Relaxed structures from a DFT study of the coincidence interface of Ru(0001) with N-terminated WC-type TaN(0001)

They can include metastable forms and reference structures, such as a clean host or a free molecule. Learned potentials proposed many of the starting structures, and made any amorphous part.

A periodic cell (N52Ru96Ta39), relaxed in r2SCAN with the first 42 atoms held:
187
Lattice="10.8172 0 0 -5.4086 9.368 0 -5.4086 3.1227 22.3276" pbc="T T T"
Ru 6.573 0.16 0.918
Ru 7.962 2.414 0.85
Ru -1.58 4.72 0.911
Ru 6.539 4.765 0.911
Ru 5.18 7.023 0.85
Ru -2.89 7.079 0.911
Ru -0.255 7.127 0.85
Ru 2.391 7.052 0.918
Ru 3.923 9.352 0.918
Ru -0.187 2.322 0.966
Ru 2.493 2.399 1.001
Ru 5.21 2.477 0.957
Ru 1.067 4.713 0.957
Ru 3.767 4.758 0.966
Ru -4.207 9.374 0.957
Ru -1.509 9.484 0.966
Ta -2.513 3.827 20.244
Ta -4.585 6.02 20.244
Ta -1.65 6.718 20.244
Ta 5.382 3.135 20.268
Ta 0.411 4.533 20.268
Ta 3.305 5.283 20.255
Ta 1.245 7.453 20.263
Ta -6.668 8.159 20.263
Ta -3.723 8.896 20.268
Ta -0.824 9.621 20.255
Ta -8.732 10.321 20.263
Ta -5.82 11.028 20.255
Ta -2.916 11.767 20.295
N -2.916 5.521 21.345
N -0.888 3.342 21.391
N -5.817 4.856 21.391
N -0.02 6.228 21.399
N -4.975 7.676 21.399
N -2.042 8.367 21.391
N -9.16 12.029 21.399
N 2.049 4.13 21.506
N 2.893 6.957 21.502
N 0.832 9.141 21.502
N -7.063 9.834 21.502
N -4.193 10.517 21.506
N -1.194 11.285 21.506
Ru -0.219 0.83 3.023
Ru 2.487 0.838 3.035
Ru 5.208 0.834 3.023
Ru 7.916 0.832 2.985
Ru -1.56 3.182 2.987
Ru 1.144 3.185 3.035
Ru 3.848 3.174 3.035
Ru 6.573 3.17 2.993
Ru -2.916 5.521 2.969
Ru -0.215 5.547 2.993
Ru 2.49 5.532 3.023
Ru 5.197 5.517 2.987
Ru -4.288 7.848 2.993
Ru -1.567 7.865 2.987
Ru 1.138 7.878 2.985
Ru 3.833 7.854 2.985
Ru -0.203 2.396 5.139
Ru 5.197 2.399 5.141
Ru 7.912 2.393 5.12
Ru -1.559 4.743 5.102
Ru 1.14 4.74 5.141
Ru 3.839 4.735 5.139
Ru 6.549 4.736 5.102
Ru -2.92 7.086 5.102
Ru -0.211 7.094 5.12
Ru 2.485 7.084 5.142
Ru 5.187 7.077 5.12
Ru -4.267 9.425 5.141
Ru -1.565 9.433 5.139
Ru 1.146 9.431 5.142
Ru 3.848 9.417 5.142
Ru 2.493 2.399 5.165
Ru -1.563 3.182 7.275
Ru 1.139 3.187 7.302
Ru 3.853 3.178 7.302
Ru 6.558 3.179 7.276
Ru -2.916 5.521 7.254
Ru -0.215 5.529 7.276
Ru 2.491 5.53 7.296
Ru 5.199 5.52 7.275
Ru -4.273 7.856 7.276
Ru -1.566 7.863 7.275
Ru 1.143 7.868 7.283
Ru 3.84 7.863 7.283
Ru -5.626 10.2 7.296
Ru -2.921 10.2 7.302
Ru -0.203 10.203 7.296
Ru 2.496 10.202 7.283
Ru -0.211 2.391 9.423
Ru 2.493 2.399 9.433
Ru 5.207 2.387 9.429
Ru 7.905 2.389 9.399
Ru -1.564 4.745 9.378
Ru 3.838 4.745 9.423
Ru 6.553 4.739 9.378
Ru 1.146 4.755 9.429
Ru -2.919 7.08 9.378
Ru -0.205 7.091 9.399
Ru 2.49 7.086 9.438
Ru 5.187 7.084 9.399
Ru -4.283 9.422 9.429
Ru -1.556 9.429 9.423
Ru 1.145 9.426 9.438
Ru 3.844 9.421 9.438
Ru -2.916 5.521 11.424
Ru 3.881 3.108 11.464
Ru 6.627 3.142 11.458
Ru -1.488 3.239 11.46
Ru 1.185 3.246 11.464
Ru 5.211 5.427 11.46
Ru -0.218 5.608 11.458
Ru -4.34 7.815 11.458
Ru 3.853 7.801 11.523
Ru -1.652 7.899 11.46
Ru 1.083 7.888 11.523
Ru -2.996 10.21 11.464
Ru 2.543 10.243 11.523
Ru 2.525 5.477 11.574
Ru -0.265 10.2 11.574
Ru -5.598 10.255 11.574
N 2.907 6.948 13.216
N 0.817 9.134 13.216
N -7.062 9.85 13.216
N 4.19 1.926 13.255
N 2.054 4.105 13.255
N -4.174 10.534 13.255
N 7.03 2.672 13.351
N -0.886 3.351 13.361
N 5.007 4.849 13.361
N -2.916 5.521 13.397
N -0.012 6.191 13.351
N -4.947 7.701 13.351
N -2.051 8.364 13.361
Ta 2.493 2.399 14.458
Ta 5.381 3.127 14.499
Ta -2.515 3.826 14.498
Ta 0.418 4.536 14.499
Ta 3.31 5.285 14.486
Ta -4.584 6.023 14.498
Ta -1.647 6.716 14.498
Ta 1.25 7.449 14.471
Ta -6.668 8.165 14.471
Ta -3.729 8.901 14.499
Ta -0.825 9.616 14.486
Ta 2.08 10.318 14.471
Ta -5.823 11.031 14.486
N 2.902 6.966 15.945
N 0.835 9.129 15.945
N -7.075 9.838 15.945
N -3.754 2.633 15.974
N -0.836 3.34 15.98
N 2.073 4.072 15.963
N 4.973 4.811 15.98
N -2.916 5.521 15.991
N 0.005 6.239 15.974
N -4.998 7.692 15.974
N -2.067 8.413 15.98
N -4.155 10.567 15.963
N -1.257 11.294 15.963
Ta 5.398 3.122 17.377
Ta -2.501 3.834 17.373
Ta 0.414 4.553 17.377
Ta 3.319 5.281 17.373
Ta -4.584 6.006 17.373
Ta -1.662 6.724 17.373
Ta 1.246 7.444 17.369
Ta -6.662 8.164 17.369
Ta -3.742 8.889 17.377
Ta -0.832 9.61 17.373
Ta -8.74 10.324 17.369
Ta -5.825 11.041 17.373
Ta -2.916 11.767 17.377
N -3.751 2.633 18.773
N -0.833 3.341 18.77
N 2.071 4.07 18.794
N 4.971 4.808 18.77
N -2.916 5.521 18.755
N 0.003 6.242 18.773
N 2.899 6.964 18.789
N -4.999 7.689 18.773
N -2.068 8.416 18.77
N 0.835 9.132 18.789
N -7.073 9.836 18.789
N -4.152 10.565 18.794
N -1.257 11.296 18.794

A periodic cell (N52Ru95Ta39), relaxed in r2SCAN with the first 42 atoms held:
186
Lattice="10.8172 0 0 -5.4086 9.368 0 -5.4086 3.1227 22.3276" pbc="T T T"
Ru 6.573 0.16 0.918
Ru 7.962 2.414 0.85
Ru -1.58 4.72 0.911
Ru 6.539 4.765 0.911
Ru 5.18 7.023 0.85
Ru -2.89 7.079 0.911
Ru -0.255 7.127 0.85
Ru 2.391 7.052 0.918
Ru 3.923 9.352 0.918
Ru -0.187 2.322 0.966
Ru 2.493 2.399 1.001
Ru 5.21 2.477 0.957
Ru 1.067 4.713 0.957
Ru 3.766 4.758 0.966
Ru -4.207 9.375 0.957
Ru -1.509 9.484 0.966
Ta -2.513 3.827 20.244
Ta -4.585 6.02 20.244
Ta -1.65 6.718 20.244
Ta 5.382 3.135 20.268
Ta 0.411 4.533 20.268
Ta 3.305 5.283 20.255
Ta 1.244 7.453 20.263
Ta -6.669 8.159 20.263
Ta -3.723 8.896 20.268
Ta -0.824 9.621 20.255
Ta -8.732 10.321 20.263
Ta -5.82 11.028 20.255
Ta -2.916 11.767 20.295
N -2.916 5.522 21.345
N -0.888 3.342 21.391
N -5.817 4.856 21.391
N -0.02 6.228 21.399
N -4.975 7.676 21.399
N -2.042 8.367 21.391
N -9.161 12.029 21.399
N 2.049 4.13 21.506
N 2.893 6.957 21.502
N 0.831 9.142 21.502
N -7.063 9.834 21.502
N -4.194 10.517 21.506
N -1.194 11.285 21.506
Ru -0.205 0.827 3.024
Ru 2.499 0.835 3.045
Ru 5.221 0.834 3.023
Ru 7.928 0.829 2.989
Ru -1.545 3.177 2.991
Ru 1.154 3.181 3.038
Ru 3.861 3.17 3.037
Ru 6.584 3.165 2.996
Ru -2.902 5.521 2.973
Ru -0.203 5.543 2.997
Ru 2.503 5.529 3.026
Ru 5.212 5.514 2.99
Ru -4.272 7.844 2.996
Ru -1.554 7.863 2.989
Ru 1.151 7.876 2.989
Ru 3.847 7.85 2.988
Ru 7.94 2.385 5.123
Ru -1.529 4.735 5.109
Ru 1.169 4.732 5.146
Ru 3.868 4.728 5.143
Ru 6.576 4.731 5.109
Ru -2.89 7.083 5.124
Ru -0.184 7.086 5.123
Ru 2.514 7.077 5.143
Ru 5.216 7.071 5.124
Ru -1.538 9.428 5.149
Ru 1.174 9.424 5.146
Ru 3.878 9.41 5.146
Ru -0.169 2.383 5.164
Ru 2.524 2.386 5.171
Ru 5.222 2.392 5.162
Ru -4.236 9.416 5.151
Ru -1.512 3.17 7.282
Ru 1.19 3.171 7.32
Ru 3.889 3.166 7.319
Ru 6.604 3.166 7.283
Ru -2.871 5.512 7.262
Ru -0.167 5.514 7.281
Ru 2.533 5.516 7.299
Ru 5.246 5.509 7.279
Ru -4.226 7.85 7.295
Ru 3.891 7.848 7.288
Ru -1.513 7.857 7.297
Ru 1.192 7.856 7.285
Ru -5.57 10.185 7.32
Ru -2.869 10.19 7.346
Ru -0.156 10.189 7.306
Ru 2.546 10.189 7.292
Ru -2.846 2.378 9.388
Ru -0.134 2.368 9.447
Ru 5.261 2.374 9.436
Ru -4.205 4.725 9.373
Ru -1.507 4.731 9.377
Ru 3.896 4.737 9.418
Ru -5.57 7.068 9.413
Ru -2.859 7.076 9.394
Ru -0.133 7.065 9.395
Ru 2.55 7.068 9.444
Ru -6.91 9.399 9.44
Ru 1.216 9.405 9.438
Ru 2.568 2.344 9.468
Ru 1.208 4.733 9.454
Ru -4.184 9.431 9.474
Ru -1.521 9.435 9.465
Ru 6.707 3.117 11.443
Ru -2.874 5.507 11.422
Ru 3.973 3.082 11.509
Ru -1.431 3.231 11.455
Ru 1.276 3.171 11.527
Ru 5.262 5.399 11.453
Ru -0.178 5.595 11.458
Ru -4.276 7.797 11.496
Ru 3.922 7.793 11.532
Ru -1.586 7.863 11.472
Ru 1.156 7.876 11.527
Ru 2.64 10.226 11.516
Ru 2.588 5.469 11.573
Ru -0.114 10.177 11.557
Ru -5.495 10.285 11.597
N 4.134 1.935 13.221
N 2.008 4.123 13.249
N 2.862 6.959 13.203
N 0.773 9.135 13.232
N -4.275 10.6 13.237
N -5.016 7.699 13.331
N -2.131 8.392 13.297
N -7.116 9.862 13.255
N 6.992 2.69 13.363
N -0.923 3.368 13.372
N 4.977 4.852 13.355
N -2.946 5.542 13.394
N -0.048 6.208 13.35
Ta 2.446 2.408 14.415
Ta -3.786 8.927 14.444
Ta -0.879 9.623 14.448
Ta 5.334 3.136 14.491
Ta -2.555 3.847 14.498
Ta 0.376 4.554 14.502
Ta 3.275 5.297 14.48
Ta -4.62 6.032 14.499
Ta -1.684 6.743 14.492
Ta 1.21 7.46 14.475
Ta -6.712 8.171 14.479
Ta 2.031 10.326 14.471
Ta -5.875 11.042 14.492
N 2.874 6.97 15.944
N 0.802 9.137 15.944
N -4.188 10.575 15.95
N -1.292 11.298 15.947
N -3.787 2.644 15.976
N -0.867 3.354 15.985
N 2.043 4.081 15.956
N 4.944 4.817 15.974
N -2.941 5.533 15.986
N -0.023 6.253 15.973
N -5.028 7.699 15.965
N -2.102 8.428 15.955
N -7.109 9.84 15.956
Ta 5.375 3.127 17.373
Ta -2.524 3.842 17.373
Ta 0.392 4.56 17.376
Ta 3.297 5.285 17.371
Ta -4.605 6.013 17.371
Ta -1.685 6.734 17.367
Ta 1.223 7.451 17.369
Ta -6.683 8.169 17.37
Ta -3.765 8.896 17.361
Ta -0.857 9.617 17.359
Ta -8.764 10.33 17.369
Ta -5.847 11.047 17.373
Ta -2.938 11.772 17.366
N -3.766 2.638 18.772
N -0.846 3.345 18.77
N 2.058 4.072 18.791
N 4.958 4.811 18.768
N -2.929 5.528 18.754
N -0.012 6.247 18.771
N 2.886 6.967 18.789
N -5.01 7.694 18.77
N -2.084 8.422 18.763
N 0.82 9.137 18.787
N -7.086 9.839 18.79
N -4.163 10.568 18.789
N -1.272 11.299 18.789

A periodic cell (N52Ru95Ta39), relaxed in r2SCAN with the first 42 atoms held:
186
Lattice="10.8172 0 0 -5.4086 9.368 0 -5.4086 3.1227 22.3276" pbc="T T T"
Ru 6.573 0.16 0.918
Ru 7.962 2.414 0.85
Ru -1.58 4.72 0.911
Ru 6.539 4.765 0.911
Ru 5.18 7.023 0.85
Ru -2.89 7.079 0.911
Ru -0.255 7.127 0.85
Ru 2.391 7.052 0.918
Ru 3.923 9.352 0.918
Ru -0.187 2.322 0.966
Ru 2.493 2.399 1.001
Ru 5.21 2.477 0.957
Ru 1.067 4.713 0.957
Ru 3.766 4.758 0.966
Ru -4.207 9.375 0.957
Ru -1.509 9.484 0.966
Ta -2.513 3.827 20.244
Ta -4.585 6.02 20.244
Ta -1.65 6.718 20.244
Ta 5.382 3.135 20.268
Ta 0.411 4.533 20.268
Ta 3.305 5.283 20.255
Ta 1.244 7.453 20.263
Ta -6.669 8.159 20.263
Ta -3.723 8.896 20.268
Ta -0.824 9.621 20.255
Ta -8.732 10.321 20.263
Ta -5.82 11.028 20.255
Ta -2.916 11.767 20.295
N -2.916 5.522 21.345
N -0.888 3.342 21.391
N -5.817 4.856 21.391
N -0.02 6.228 21.399
N -4.975 7.676 21.399
N -2.042 8.367 21.391
N -9.161 12.029 21.399
N 2.049 4.13 21.506
N 2.893 6.957 21.502
N 0.831 9.142 21.502
N -7.063 9.834 21.502
N -4.194 10.517 21.506
N -1.194 11.285 21.506
Ru -0.232 0.836 3.025
Ru 2.475 0.843 3.039
Ru 5.197 0.84 3.023
Ru 7.903 0.837 2.998
Ru -1.569 3.185 2.988
Ru 1.133 3.189 3.039
Ru 3.839 3.179 3.039
Ru 6.561 3.174 2.996
Ru -2.926 5.526 2.971
Ru 2.48 5.539 3.027
Ru 5.185 5.522 2.99
Ru -0.225 5.551 2.996
Ru -4.299 7.852 2.994
Ru -1.578 7.869 2.988
Ru 1.129 7.884 2.986
Ru 3.821 7.859 2.986
Ru 7.888 2.404 5.127
Ru 3.816 4.745 5.149
Ru 6.523 4.746 5.106
Ru -1.582 4.753 5.108
Ru 1.117 4.752 5.147
Ru -2.943 7.097 5.102
Ru -0.234 7.104 5.122
Ru 5.164 7.087 5.12
Ru -4.292 9.435 5.142
Ru -1.588 9.443 5.142
Ru 1.122 9.442 5.149
Ru -0.23 2.407 5.156
Ru 2.468 2.41 5.171
Ru 5.176 2.409 5.161
Ru 2.461 7.099 5.163
Ru 3.822 9.43 5.15
Ru -1.606 3.195 7.287
Ru 1.097 3.202 7.315
Ru 3.814 3.191 7.315
Ru 6.519 3.194 7.293
Ru -2.951 5.539 7.258
Ru -0.25 5.546 7.281
Ru 5.159 5.54 7.283
Ru 2.456 5.55 7.312
Ru -4.316 7.872 7.281
Ru -1.607 7.881 7.275
Ru 1.105 7.89 7.306
Ru 3.803 7.886 7.296
Ru -5.67 10.215 7.308
Ru -2.962 10.218 7.304
Ru -0.243 10.218 7.302
Ru 2.456 10.223 7.302
Ru -0.279 2.41 9.445
Ru 2.436 2.416 9.439
Ru 7.842 2.392 9.42
Ru -1.612 4.768 9.383
Ru 1.102 4.778 9.43
Ru 3.793 4.76 9.433
Ru 6.504 4.768 9.377
Ru -2.971 7.101 9.37
Ru -0.262 7.109 9.395
Ru 5.132 7.105 9.412
Ru -4.329 9.443 9.427
Ru -1.615 9.45 9.42
Ru 1.126 9.456 9.44
Ru 5.166 2.395 9.458
Ru 2.448 7.122 9.466
Ru 3.757 9.473 9.452
Ru -2.955 5.548 11.421
Ru -0.253 5.638 11.447
Ru -1.71 7.919 11.445
Ru 3.8 3.129 11.47
Ru 6.535 3.162 11.495
Ru -1.537 3.303 11.507
Ru 1.122 3.282 11.47
Ru 5.176 5.44 11.457
Ru -4.378 7.835 11.456
Ru 1.039 7.915 11.521
Ru -3.096 10.234 11.484
Ru 2.486 5.514 11.572
Ru 3.8 7.874 11.571
Ru -0.371 10.204 11.612
Ru -5.711 10.26 11.554
N 2.94 6.939 13.227
N 0.848 9.126 13.183
N -6.99 9.786 13.195
N 4.228 1.895 13.26
N 7.103 2.595 13.287
N 2.084 4.09 13.255
N -4.106 10.519 13.283
N -0.827 3.349 13.351
N 5.033 4.84 13.359
N -2.888 5.514 13.393
N 0.009 6.174 13.351
N -4.903 7.676 13.362
N -2.02 8.344 13.37
Ta 2.13 10.287 14.418
Ta 2.533 2.392 14.466
Ta 5.434 3.117 14.476
Ta -2.49 3.802 14.478
Ta 0.449 4.524 14.505
Ta 3.34 5.268 14.485
Ta -4.552 5.998 14.507
Ta -1.619 6.699 14.503
Ta 1.273 7.436 14.464
Ta -6.629 8.147 14.469
Ta -3.692 8.885 14.501
Ta -0.784 9.595 14.482
Ta -5.793 11.006 14.466
N 2.922 6.951 15.947
N 0.859 9.115 15.936
N -7.047 9.824 15.935
N -3.725 2.624 15.954
N -0.813 3.329 15.972
N 2.099 4.061 15.965
N 4.999 4.797 15.978
N -2.895 5.507 15.989
N 0.025 6.227 15.975
N -4.974 7.68 15.98
N -2.045 8.401 15.984
N -4.13 10.556 15.965
N -1.226 11.286 15.956
Ta 5.419 3.112 17.369
Ta -2.484 3.824 17.365
Ta 0.43 4.544 17.377
Ta 3.336 5.272 17.372
Ta -4.567 5.996 17.375
Ta -1.646 6.714 17.374
Ta 1.263 7.436 17.365
Ta -6.645 8.155 17.368
Ta -3.725 8.881 17.379
Ta -0.813 9.603 17.37
Ta -8.722 10.315 17.351
Ta -5.809 11.032 17.367
Ta -2.897 11.759 17.378
N -3.738 2.626 18.767
N -0.823 3.334 18.768
N 2.081 4.065 18.794
N 4.983 4.8 18.769
N -2.904 5.513 18.755
N 0.014 6.237 18.773
N 2.908 6.959 18.789
N -4.989 7.683 18.774
N -2.056 8.411 18.77
N 0.848 9.128 18.786
N -7.064 9.832 18.785
N -4.143 10.561 18.794
N -1.244 11.292 18.793

A periodic cell (N52Ru95Ta39), relaxed in r2SCAN with the first 42 atoms held:
186
Lattice="10.8172 0 0 -5.4086 9.368 0 -5.4086 3.1227 22.3276" pbc="T T T"
Ru 6.573 0.16 0.918
Ru 7.962 2.414 0.85
Ru -1.58 4.72 0.911
Ru 6.539 4.765 0.911
Ru 5.18 7.023 0.85
Ru -2.89 7.079 0.911
Ru -0.255 7.127 0.85
Ru 2.391 7.052 0.918
Ru 3.923 9.352 0.918
Ru -0.187 2.322 0.966
Ru 2.493 2.399 1.001
Ru 5.21 2.477 0.957
Ru 1.067 4.713 0.957
Ru 3.766 4.758 0.966
Ru -4.207 9.375 0.957
Ru -1.509 9.484 0.966
Ta -2.513 3.827 20.244
Ta -4.585 6.02 20.244
Ta -1.65 6.718 20.244
Ta 5.382 3.135 20.268
Ta 0.411 4.533 20.268
Ta 3.305 5.283 20.255
Ta 1.244 7.453 20.263
Ta -6.669 8.159 20.263
Ta -3.723 8.896 20.268
Ta -0.824 9.621 20.255
Ta -8.732 10.321 20.263
Ta -5.82 11.028 20.255
Ta -2.916 11.767 20.295
N -2.916 5.522 21.345
N -0.888 3.342 21.391
N -5.817 4.856 21.391
N -0.02 6.228 21.399
N -4.975 7.676 21.399
N -2.042 8.367 21.391
N -9.161 12.029 21.399
N 2.049 4.13 21.506
N 2.893 6.957 21.502
N 0.831 9.142 21.502
N -7.063 9.834 21.502
N -4.194 10.517 21.506
N -1.194 11.285 21.506
Ru -0.219 0.829 3.032
Ru 2.486 0.836 3.037
Ru 5.209 0.833 3.026
Ru 7.916 0.83 2.988
Ru -1.559 3.178 2.987
Ru 1.144 3.182 3.036
Ru 3.848 3.169 3.039
Ru 6.575 3.165 2.998
Ru -2.915 5.518 2.971
Ru -0.215 5.544 2.995
Ru 2.491 5.53 3.025
Ru 5.198 5.515 2.99
Ru -4.288 7.844 2.993
Ru 3.835 7.85 2.985
Ru -1.568 7.862 2.988
Ru 1.139 7.876 2.988
Ru -0.2 2.39 5.144
Ru 5.197 2.391 5.147
Ru 7.917 2.384 5.137
Ru -1.558 4.736 5.105
Ru 1.142 4.734 5.145
Ru 3.838 4.728 5.144
Ru 6.552 4.729 5.107
Ru -2.919 7.079 5.106
Ru -0.209 7.089 5.119
Ru 2.486 7.079 5.145
Ru 5.189 7.072 5.132
Ru -4.268 9.418 5.146
Ru -1.565 9.428 5.141
Ru 1.148 9.425 5.145
Ru 3.851 9.409 5.149
Ru 2.49 2.39 5.18
Ru -1.556 3.167 7.284
Ru 1.14 3.174 7.312
Ru 3.849 3.163 7.312
Ru 6.56 3.163 7.285
Ru -2.916 5.509 7.256
Ru -0.213 5.52 7.283
Ru 2.491 5.521 7.301
Ru 5.2 5.506 7.28
Ru -4.272 7.851 7.286
Ru -1.565 7.852 7.277
Ru 1.145 7.859 7.291
Ru 3.84 7.852 7.293
Ru -5.622 10.189 7.319
Ru -2.92 10.191 7.316
Ru -0.199 10.194 7.3
Ru 2.5 10.187 7.299
Ru -0.209 2.362 9.425
Ru 5.202 2.373 9.435
Ru 7.917 2.366 9.416
Ru -1.564 4.734 9.38
Ru 1.144 4.741 9.442
Ru 3.836 4.726 9.416
Ru 6.553 4.718 9.377
Ru -2.915 7.062 9.372
Ru -0.206 7.083 9.401
Ru 2.485 7.076 9.446
Ru 5.187 7.066 9.403
Ru -4.308 9.423 9.445
Ru -1.552 9.415 9.416
Ru 1.141 9.417 9.448
Ru 2.47 2.373 9.47
Ru -6.932 9.419 9.465
Ru -2.917 5.509 11.416
Ru 3.881 3.094 11.474
Ru 6.628 3.12 11.467
Ru -1.475 3.213 11.461
Ru 1.187 3.265 11.531
Ru 5.198 5.396 11.454
Ru 2.522 5.476 11.537
Ru -0.221 5.61 11.459
Ru -4.34 7.791 11.454
Ru 3.854 7.769 11.534
Ru -1.664 7.894 11.451
Ru 1.089 7.876 11.534
Ru -3.076 10.192 11.529
Ru 2.604 10.228 11.549
Ru -0.286 10.195 11.57
N 2.905 6.963 13.232
N 0.812 9.125 13.223
N -7.123 9.855 13.236
N -4.148 10.593 13.24
N 4.203 1.932 13.261
N -0.871 3.351 13.333
N 2.059 4.109 13.273
N -4.983 7.729 13.325
N -2.049 8.379 13.348
N 7.037 2.664 13.351
N 5 4.867 13.364
N -2.917 5.525 13.393
N -0.021 6.196 13.353
Ta -5.83 11.025 14.432
Ta 2.501 2.405 14.462
Ta 5.386 3.146 14.497
Ta -2.514 3.835 14.497
Ta 0.414 4.541 14.498
Ta 3.309 5.298 14.492
Ta -4.582 6.038 14.491
Ta -1.654 6.727 14.497
Ta 1.243 7.45 14.476
Ta -6.681 8.185 14.462
Ta -3.733 8.919 14.457
Ta -0.823 9.619 14.487
Ta 2.068 10.322 14.475
N 2.9 6.972 15.95
N -7.077 9.845 15.943
N -4.154 10.57 15.95
N -3.755 2.646 15.976
N -0.837 3.35 15.969
N 2.073 4.079 15.966
N 4.974 4.821 15.979
N -2.918 5.529 15.987
N 0 6.245 15.975
N -4.996 7.702 15.964
N -2.071 8.42 15.974
N 0.829 9.129 15.951
N -1.253 11.3 15.966
Ta 5.399 3.128 17.377
Ta -2.501 3.839 17.37
Ta 0.412 4.557 17.375
Ta 3.318 5.287 17.374
Ta -4.584 6.013 17.369
Ta -1.665 6.729 17.371
Ta 1.244 7.448 17.371
Ta -6.662 8.17 17.365
Ta -3.743 8.894 17.366
Ta -0.834 9.615 17.372
Ta -8.74 10.329 17.369
Ta -5.825 11.045 17.357
Ta -2.916 11.77 17.376
N -3.751 2.637 18.772
N -0.832 3.34 18.766
N 2.07 4.073 18.795
N 4.972 4.812 18.77
N -2.917 5.525 18.754
N 0.001 6.244 18.773
N 2.899 6.968 18.79
N -4.999 7.693 18.77
N -2.071 8.419 18.768
N 0.834 9.135 18.79
N -7.071 9.84 18.786
N -4.155 10.567 18.789
N -1.258 11.299 18.794
